Relaxed structures from a DFT study of the reaction Cl* + H* → HCl(g) (recombinative desorption) at neighbouring atoms of two dimers in one row (Ge-Cl and Ge-H) on otherwise H-covered Si(001)-2×1, with its top layer of Ge

They can include metastable forms and reference structures, such as a clean host or a free molecule. Learned potentials proposed many of the starting structures, and made any amorphous part.

A slab (ClGe16H47Si96), relaxed in r2SCAN+rVV10 with the first 64 atoms held:
160
Lattice="15.3748 0 0 0 15.3748 0 0 0 25" pbc="T T F"
H 1.922 0.789 6
H 5.766 0.789 6
H 9.609 0.789 6
H 13.453 0.789 6
H 1.922 3.055 6
H 5.766 3.055 6
H 9.609 3.055 6
H 13.453 3.055 6
H 1.922 4.633 6
H 5.766 4.633 6
H 9.609 4.633 6
H 13.453 4.633 6
H 1.922 6.899 6
H 5.766 6.899 6
H 9.609 6.899 6
H 13.453 6.899 6
H 1.922 8.476 6
H 5.766 8.476 6
H 9.609 8.476 6
H 13.453 8.476 6
H 1.922 10.742 6
H 5.766 10.742 6
H 9.609 10.742 6
H 13.453 10.742 6
H 1.922 12.32 6
H 5.766 12.32 6
H 9.609 12.32 6
H 13.453 12.32 6
H 1.922 14.586 6
H 5.766 14.586 6
H 9.609 14.586 6
H 13.453 14.586 6
Si 1.922 1.922 6.968
Si 5.766 1.922 6.968
Si 9.609 1.922 6.968
Si 13.453 1.922 6.968
Si 1.922 5.766 6.968
Si 5.766 5.766 6.968
Si 9.609 5.766 6.968
Si 13.453 5.766 6.968
Si 1.922 9.609 6.968
Si 5.766 9.609 6.968
Si 9.609 9.609 6.968
Si 13.453 9.609 6.968
Si 1.922 13.453 6.968
Si 5.766 13.453 6.968
Si 9.609 13.453 6.968
Si 13.453 13.453 6.968
Si 0 1.922 8.327
Si 3.844 1.922 8.327
Si 7.687 1.922 8.327
Si 11.531 1.922 8.327
Si 0 5.766 8.327
Si 3.844 5.766 8.327
Si 7.687 5.766 8.327
Si 11.531 5.766 8.327
Si 0 9.609 8.327
Si 3.844 9.609 8.327
Si 7.687 9.609 8.327
Si 11.531 9.609 8.327
Si 0 13.453 8.327
Si 3.844 13.453 8.327
Si 7.687 13.453 8.327
Si 11.531 13.453 8.327
Si 3.873 0 9.685
Si 7.658 0 9.685
Si 11.56 0 9.685
Si 15.346 0 9.684
Si 3.871 3.843 9.682
Si 7.658 3.844 9.684
Si 11.561 3.843 9.684
Si 15.346 3.844 9.684
Si 3.872 7.687 9.683
Si 7.658 7.687 9.684
Si 11.562 7.687 9.684
Si 15.346 7.687 9.684
Si 3.871 11.532 9.682
Si 7.658 11.531 9.684
Si 11.561 11.531 9.684
Si 15.346 11.531 9.684
Si 1.922 0 10.967
Si 9.609 0 10.968
Si 1.922 3.844 10.967
Si 9.61 3.843 10.966
Si 1.922 7.687 10.968
Si 9.61 7.687 10.966
Si 1.922 11.531 10.967
Si 9.61 11.532 10.966
Si 5.766 0 11.119
Si 13.453 0 11.118
Si 5.762 3.84 11.114
Si 13.454 3.843 11.117
Si 5.765 7.687 11.116
Si 13.454 7.687 11.119
Si 5.762 11.534 11.114
Si 13.454 11.532 11.117
Si 1.922 1.922 12.286
Si 9.609 1.922 12.287
Si 1.923 5.765 12.287
Si 9.615 5.766 12.285
Si 1.923 9.609 12.287
Si 9.614 9.609 12.286
Si 1.922 13.453 12.286
Si 9.609 13.453 12.287
Si 5.765 1.922 12.518
Si 13.454 1.922 12.518
Si 5.755 5.762 12.51
Si 13.458 5.764 12.516
Si 5.755 9.612 12.51
Si 13.458 9.611 12.516
Si 5.765 13.453 12.519
Si 13.454 13.453 12.518
Si 7.775 5.738 13.745
Si 7.775 9.637 13.746
Si 0.099 1.922 13.762
Si 3.745 1.922 13.762
Si 7.786 1.923 13.763
Si 11.433 1.922 13.762
Si 0.1 5.766 13.762
Si 3.743 5.766 13.766
Si 11.44 5.761 13.763
Si 0.101 9.609 13.762
Si 3.743 9.608 13.765
Si 11.44 9.613 13.763
Si 0.099 13.452 13.762
Si 3.745 13.452 13.762
Si 7.786 13.452 13.763
Si 11.433 13.453 13.762
Ge 0.677 0 15.037
Ge 3.167 0 15.038
Ge 8.363 0 15.037
Ge 10.854 0 15.038
Ge 0.678 3.843 15.038
Ge 3.168 3.843 15.04
Ge 8.366 3.84 15.048
Ge 10.855 3.843 15.041
Ge 0.681 7.687 15.038
Ge 3.172 7.687 15.045
Ge 8.386 7.687 14.964
Ge 10.881 7.687 15.039
Ge 0.678 11.531 15.038
Ge 3.168 11.531 15.04
Ge 8.366 11.536 15.048
Ge 10.855 11.532 15.041
H 0.11 0 16.464
H 3.734 0 16.464
H 7.798 -0.001 16.464
H 11.42 0 16.464
H 0.109 3.843 16.464
H 3.734 3.843 16.466
H 7.792 3.85 16.469
H 11.423 3.844 16.467
H 0.109 7.687 16.463
H 3.736 7.688 16.47
H 11.391 7.687 16.484
H 0.11 11.53 16.464
H 3.735 11.532 16.466
H 7.792 11.525 16.469
H 11.423 11.531 16.467
Cl 7.525 7.686 16.98

A slab (Ge16H46Si96), relaxed in r2SCAN+rVV10 with the first 64 atoms held:
158
Lattice="15.3748 0 0 0 15.3748 0 0 0 25" pbc="T T F"
H 1.922 0.789 6
H 5.766 0.789 6
H 9.609 0.789 6
H 13.453 0.789 6
H 1.922 3.055 6
H 5.766 3.055 6
H 9.609 3.055 6
H 13.453 3.055 6
H 1.922 4.633 6
H 5.766 4.633 6
H 9.609 4.633 6
H 13.453 4.633 6
H 1.922 6.899 6
H 5.766 6.899 6
H 9.609 6.899 6
H 13.453 6.899 6
H 1.922 8.476 6
H 5.766 8.476 6
H 9.609 8.476 6
H 13.453 8.476 6
H 1.922 10.742 6
H 5.766 10.742 6
H 9.609 10.742 6
H 13.453 10.742 6
H 1.922 12.32 6
H 5.766 12.32 6
H 9.609 12.32 6
H 13.453 12.32 6
H 1.922 14.586 6
H 5.766 14.586 6
H 9.609 14.586 6
H 13.453 14.586 6
Si 1.922 1.922 6.968
Si 5.766 1.922 6.968
Si 9.609 1.922 6.968
Si 13.453 1.922 6.968
Si 1.922 5.766 6.968
Si 5.766 5.766 6.968
Si 9.609 5.766 6.968
Si 13.453 5.766 6.968
Si 1.922 9.609 6.968
Si 5.766 9.609 6.968
Si 9.609 9.609 6.968
Si 13.453 9.609 6.968
Si 1.922 13.453 6.968
Si 5.766 13.453 6.968
Si 9.609 13.453 6.968
Si 13.453 13.453 6.968
Si 0 1.922 8.327
Si 3.844 1.922 8.327
Si 7.687 1.922 8.327
Si 11.531 1.922 8.327
Si 0 5.766 8.327
Si 3.844 5.766 8.327
Si 7.687 5.766 8.327
Si 11.531 5.766 8.327
Si 0 9.609 8.327
Si 3.844 9.609 8.327
Si 7.687 9.609 8.327
Si 11.531 9.609 8.327
Si 0 13.453 8.327
Si 3.844 13.453 8.327
Si 7.687 13.453 8.327
Si 11.531 13.453 8.327
Si 3.872 0 9.682
Si 7.659 0 9.683
Si 11.562 0 9.682
Si 15.347 0.001 9.682
Si 3.872 3.843 9.682
Si 7.659 3.844 9.683
Si 11.563 3.844 9.682
Si 15.347 3.843 9.682
Si 3.872 7.687 9.683
Si 7.659 7.689 9.687
Si 11.557 7.69 9.688
Si 15.345 7.687 9.683
Si 3.872 11.531 9.683
Si 7.659 11.53 9.687
Si 11.556 11.529 9.688
Si 15.345 11.531 9.683
Si 1.922 0 10.966
Si 9.611 0 10.963
Si 1.922 3.843 10.966
Si 9.611 3.843 10.964
Si 1.921 7.687 10.966
Si 9.605 7.693 10.979
Si 1.921 11.532 10.965
Si 9.605 11.525 10.98
Si 5.764 0.002 11.114
Si 13.456 0.002 11.114
Si 5.764 3.842 11.114
Si 13.456 3.842 11.114
Si 5.764 7.686 11.116
Si 13.454 7.686 11.116
Si 5.763 11.532 11.116
Si 13.454 11.532 11.117
Si 1.922 1.922 12.285
Si 9.611 1.921 12.281
Si 1.923 5.765 12.285
Si 9.615 5.767 12.285
Si 1.921 9.609 12.283
Si 9.617 9.609 12.321
Si 1.923 13.453 12.284
Si 9.615 13.451 12.286
Si 5.766 1.922 12.515
Si 13.454 1.922 12.515
Si 5.762 5.764 12.511
Si 13.457 5.762 12.513
Si 5.754 9.609 12.512
Si 13.461 9.609 12.514
Si 5.761 13.455 12.511
Si 13.457 13.456 12.513
Si 7.778 5.76 13.75
Si 0.099 1.922 13.76
Si 3.746 1.922 13.76
Si 7.787 1.922 13.755
Si 11.433 1.921 13.757
Si 0.1 5.765 13.76
Si 3.746 5.765 13.76
Si 11.441 5.761 13.757
Si 0.101 9.609 13.761
Si 3.74 9.609 13.761
Si 7.752 9.611 13.782
Si 11.457 9.609 13.775
Si 0.099 13.454 13.759
Si 3.745 13.454 13.76
Si 7.778 13.46 13.75
Si 11.441 13.458 13.757
Ge 0.678 0 15.036
Ge 3.168 0.001 15.036
Ge 8.363 0.002 15.031
Ge 10.853 0.001 15.034
Ge 0.678 3.843 15.036
Ge 3.168 3.843 15.036
Ge 8.363 3.843 15.03
Ge 10.853 3.842 15.034
Ge 0.677 7.686 15.036
Ge 3.168 7.686 15.036
Ge 8.37 7.68 15.023
Ge 10.876 7.682 15.035
Ge 0.677 11.532 15.035
Ge 3.167 11.532 15.036
Ge 8.372 11.541 15.022
Ge 10.877 11.537 15.035
H 0.111 -0.001 16.463
H 3.734 0.001 16.463
H 7.795 0.001 16.457
H 11.419 0.003 16.462
H 0.112 3.843 16.463
H 3.734 3.844 16.463
H 7.796 3.843 16.456
H 11.419 3.842 16.461
H 0.111 7.686 16.463
H 3.734 7.688 16.463
H 11.436 7.669 16.464
H 0.111 11.531 16.462
H 3.733 11.531 16.463
H 11.436 11.549 16.465

A slab (Ge16H46Si96), relaxed in r2SCAN+rVV10 with the first 64 atoms held:
158
Lattice="15.3748 0 0 0 15.3748 0 0 0 25" pbc="T T F"
H 1.922 0.789 6
H 5.766 0.789 6
H 9.609 0.789 6
H 13.453 0.789 6
H 1.922 3.055 6
H 5.766 3.055 6
H 9.609 3.055 6
H 13.453 3.055 6
H 1.922 4.633 6
H 5.766 4.633 6
H 9.609 4.633 6
H 13.453 4.633 6
H 1.922 6.899 6
H 5.766 6.899 6
H 9.609 6.899 6
H 13.453 6.899 6
H 1.922 8.476 6
H 5.766 8.476 6
H 9.609 8.476 6
H 13.453 8.476 6
H 1.922 10.742 6
H 5.766 10.742 6
H 9.609 10.742 6
H 13.453 10.742 6
H 1.922 12.32 6
H 5.766 12.32 6
H 9.609 12.32 6
H 13.453 12.32 6
H 1.922 14.586 6
H 5.766 14.586 6
H 9.609 14.586 6
H 13.453 14.586 6
Si 1.922 1.922 6.968
Si 5.766 1.922 6.968
Si 9.609 1.922 6.968
Si 13.453 1.922 6.968
Si 1.922 5.766 6.968
Si 5.766 5.766 6.968
Si 9.609 5.766 6.968
Si 13.453 5.766 6.968
Si 1.922 9.609 6.968
Si 5.766 9.609 6.968
Si 9.609 9.609 6.968
Si 13.453 9.609 6.968
Si 1.922 13.453 6.968
Si 5.766 13.453 6.968
Si 9.609 13.453 6.968
Si 13.453 13.453 6.968
Si 0 1.922 8.327
Si 3.844 1.922 8.327
Si 7.687 1.922 8.327
Si 11.531 1.922 8.327
Si 0 5.766 8.327
Si 3.844 5.766 8.327
Si 7.687 5.766 8.327
Si 11.531 5.766 8.327
Si 0 9.609 8.327
Si 3.844 9.609 8.327
Si 7.687 9.609 8.327
Si 11.531 9.609 8.327
Si 0 13.453 8.327
Si 3.844 13.453 8.327
Si 7.687 13.453 8.327
Si 11.531 13.453 8.327
Si 3.878 0 9.687
Si 7.659 0 9.686
Si 11.56 0 9.685
Si 15.346 0 9.684
Si 3.867 3.842 9.677
Si 7.656 3.844 9.68
Si 11.567 3.844 9.68
Si 15.349 3.843 9.68
Si 3.875 7.69 9.683
Si 7.662 7.689 9.685
Si 11.568 7.69 9.683
Si 15.349 7.688 9.682
Si 3.867 11.533 9.68
Si 7.651 11.528 9.689
Si 11.548 11.522 9.699
Si 15.342 11.532 9.682
Si 1.924 -0.001 10.965
Si 1.922 3.842 10.966
Si 9.61 3.823 10.955
Si 1.925 7.691 10.966
Si 9.617 7.697 10.967
Si 1.918 11.536 10.964
Si 9.588 11.524 10.994
Si 9.609 15.36 10.967
Si 5.758 3.834 11.103
Si 13.46 3.838 11.112
Si 5.77 7.702 11.116
Si 13.459 7.695 11.117
Si 5.753 11.55 11.114
Si 13.454 11.539 11.117
Si 5.771 15.369 11.125
Si 13.454 15.371 11.117
Si 1.924 1.921 12.284
Si 9.611 1.911 12.284
Si 1.926 5.766 12.281
Si 9.641 5.761 12.257
Si 1.923 9.615 12.282
Si 9.624 9.584 12.345
Si 9.596 13.448 12.303
Si 1.925 13.455 12.288
Si 5.767 1.924 12.515
Si 13.456 1.919 12.515
Si 5.74 5.763 12.482
Si 13.476 5.763 12.501
Si 5.758 9.63 12.511
Si 13.466 9.62 12.516
Si 5.794 13.455 12.536
Si 13.444 13.455 12.524
Si 7.763 5.73 13.699
Si 11.463 5.751 13.741
Si 0.101 1.92 13.76
Si 3.748 1.92 13.759
Si 7.787 1.921 13.76
Si 11.436 1.908 13.757
Si 0.108 5.766 13.761
Si 3.744 5.765 13.761
Si 0.106 9.617 13.762
Si 3.744 9.623 13.758
Si 11.472 9.676 13.789
Si 7.728 9.844 13.82
Si 7.804 13.374 13.801
Si 11.424 13.434 13.765
Si 0.096 13.455 13.758
Si 3.756 13.455 13.755
Ge 8.479 7.779 14.612
Ge 0.68 -0.001 15.036
Ge 0.68 3.842 15.035
Ge 3.17 3.841 15.035
Ge 8.391 3.85 15.03
Ge 10.877 3.841 15.027
Ge 0.685 7.692 15.032
Ge 3.176 7.695 15.029
Ge 10.94 7.702 14.988
Ge 0.68 11.539 15.039
Ge 3.17 11.541 15.039
Ge 3.171 15.372 15.034
Ge 8.349 15.355 15.019
Ge 10.842 15.364 15.031
Ge 10.779 11.555 15.081
Ge 8.235 11.597 15.413
H 7.805 3.901 16.447
H 11.515 11.553 16.435
H 0.114 0.003 16.463
H 3.736 0.003 16.461
H 7.804 0.015 16.457
H 11.414 0.004 16.456
H 0.114 3.847 16.462
H 3.737 3.847 16.462
H 11.432 3.859 16.458
H 0.124 7.687 16.461
H 3.741 7.69 16.457
H 11.275 7.653 16.482
H 0.11 11.533 16.464
H 3.74 11.533 16.464

A slab (Ge16H46Si96), relaxed in r2SCAN+rVV10 with the first 64 atoms held:
158
Lattice="15.3748 0 0 0 15.3748 0 0 0 25" pbc="T T F"
H 1.922 0.789 6
H 5.766 0.789 6
H 9.609 0.789 6
H 13.453 0.789 6
H 1.922 3.055 6
H 5.766 3.055 6
H 9.609 3.055 6
H 13.453 3.055 6
H 1.922 4.633 6
H 5.766 4.633 6
H 9.609 4.633 6
H 13.453 4.633 6
H 1.922 6.899 6
H 5.766 6.899 6
H 9.609 6.899 6
H 13.453 6.899 6
H 1.922 8.476 6
H 5.766 8.476 6
H 9.609 8.476 6
H 13.453 8.476 6
H 1.922 10.742 6
H 5.766 10.742 6
H 9.609 10.742 6
H 13.453 10.742 6
H 1.922 12.32 6
H 5.766 12.32 6
H 9.609 12.32 6
H 13.453 12.32 6
H 1.922 14.586 6
H 5.766 14.586 6
H 9.609 14.586 6
H 13.453 14.586 6
Si 1.922 1.922 6.968
Si 5.766 1.922 6.968
Si 9.609 1.922 6.968
Si 13.453 1.922 6.968
Si 1.922 5.766 6.968
Si 5.766 5.766 6.968
Si 9.609 5.766 6.968
Si 13.453 5.766 6.968
Si 1.922 9.609 6.968
Si 5.766 9.609 6.968
Si 9.609 9.609 6.968
Si 13.453 9.609 6.968
Si 1.922 13.453 6.968
Si 5.766 13.453 6.968
Si 9.609 13.453 6.968
Si 13.453 13.453 6.968
Si 0 1.922 8.327
Si 3.844 1.922 8.327
Si 7.687 1.922 8.327
Si 11.531 1.922 8.327
Si 0 5.766 8.327
Si 3.844 5.766 8.327
Si 7.687 5.766 8.327
Si 11.531 5.766 8.327
Si 0 9.609 8.327
Si 3.844 9.609 8.327
Si 7.687 9.609 8.327
Si 11.531 9.609 8.327
Si 0 13.453 8.327
Si 3.844 13.453 8.327
Si 7.687 13.453 8.327
Si 11.531 13.453 8.327
Si 3.867 0.002 9.677
Si 7.656 0 9.68
Si 11.567 -0.001 9.68
Si 15.349 0.001 9.68
Si 3.878 3.844 9.687
Si 7.659 3.843 9.686
Si 11.56 3.843 9.685
Si 15.346 3.844 9.684
Si 3.867 7.685 9.68
Si 7.651 7.691 9.689
Si 11.548 7.696 9.699
Si 15.342 7.686 9.682
Si 3.875 11.528 9.683
Si 7.662 11.529 9.685
Si 11.568 11.528 9.683
Si 15.349 11.53 9.682
Si 1.922 0.001 10.966
Si 9.611 0.021 10.955
Si 1.924 3.845 10.965
Si 9.609 3.859 10.967
Si 1.918 7.682 10.964
Si 9.588 7.695 10.995
Si 1.925 11.527 10.966
Si 9.617 11.522 10.967
Si 5.758 0.01 11.103
Si 13.46 0.006 11.112
Si 5.77 3.849 11.124
Si 13.454 3.847 11.117
Si 5.753 7.669 11.114
Si 13.454 7.679 11.117
Si 5.77 11.516 11.116
Si 13.459 11.523 11.117
Si 1.924 1.923 12.284
Si 9.611 1.933 12.284
Si 1.924 5.763 12.288
Si 9.596 5.77 12.303
Si 1.923 9.604 12.282
Si 9.623 9.635 12.345
Si 1.926 13.452 12.281
Si 9.642 13.458 12.257
Si 5.767 1.919 12.515
Si 13.456 1.924 12.515
Si 5.794 5.763 12.536
Si 13.444 5.763 12.524
Si 5.759 9.589 12.511
Si 13.466 9.598 12.515
Si 5.74 13.455 12.482
Si 13.477 13.455 12.501
Si 7.763 13.488 13.698
Si 11.464 13.468 13.741
Si 0.101 1.924 13.76
Si 3.748 1.923 13.759
Si 7.787 1.922 13.76
Si 11.436 1.936 13.757
Si 0.096 5.764 13.758
Si 3.756 5.764 13.755
Si 7.803 5.843 13.8
Si 11.423 5.784 13.766
Si 7.728 9.374 13.821
Si 11.472 9.542 13.789
Si 0.106 9.601 13.762
Si 3.744 9.596 13.758
Si 0.109 13.452 13.761
Si 3.745 13.453 13.761
Ge 8.479 11.439 14.613
Ge 0.68 0.001 15.035
Ge 3.17 0.003 15.035
Ge 10.877 0.003 15.027
Ge 0.68 3.845 15.036
Ge 3.171 3.846 15.034
Ge 8.348 3.863 15.02
Ge 10.842 3.854 15.031
Ge 0.68 7.68 15.04
Ge 3.17 7.677 15.04
Ge 0.685 11.526 15.032
Ge 3.176 11.524 15.029
Ge 10.941 11.517 14.988
Ge 8.391 15.367 15.03
Ge 10.779 7.664 15.081
Ge 8.235 7.62 15.412
H 11.514 7.666 16.435
H 7.805 15.315 16.447
H 0.114 3.84 16.463
H 3.736 3.841 16.461
H 7.804 3.828 16.457
H 11.414 3.84 16.456
H 0.11 7.685 16.465
H 3.74 7.686 16.464
H 0.124 11.531 16.461
H 3.741 11.529 16.457
H 11.277 11.566 16.483
H 0.114 15.37 16.462
H 3.737 15.372 16.462
H 11.432 15.36 16.458
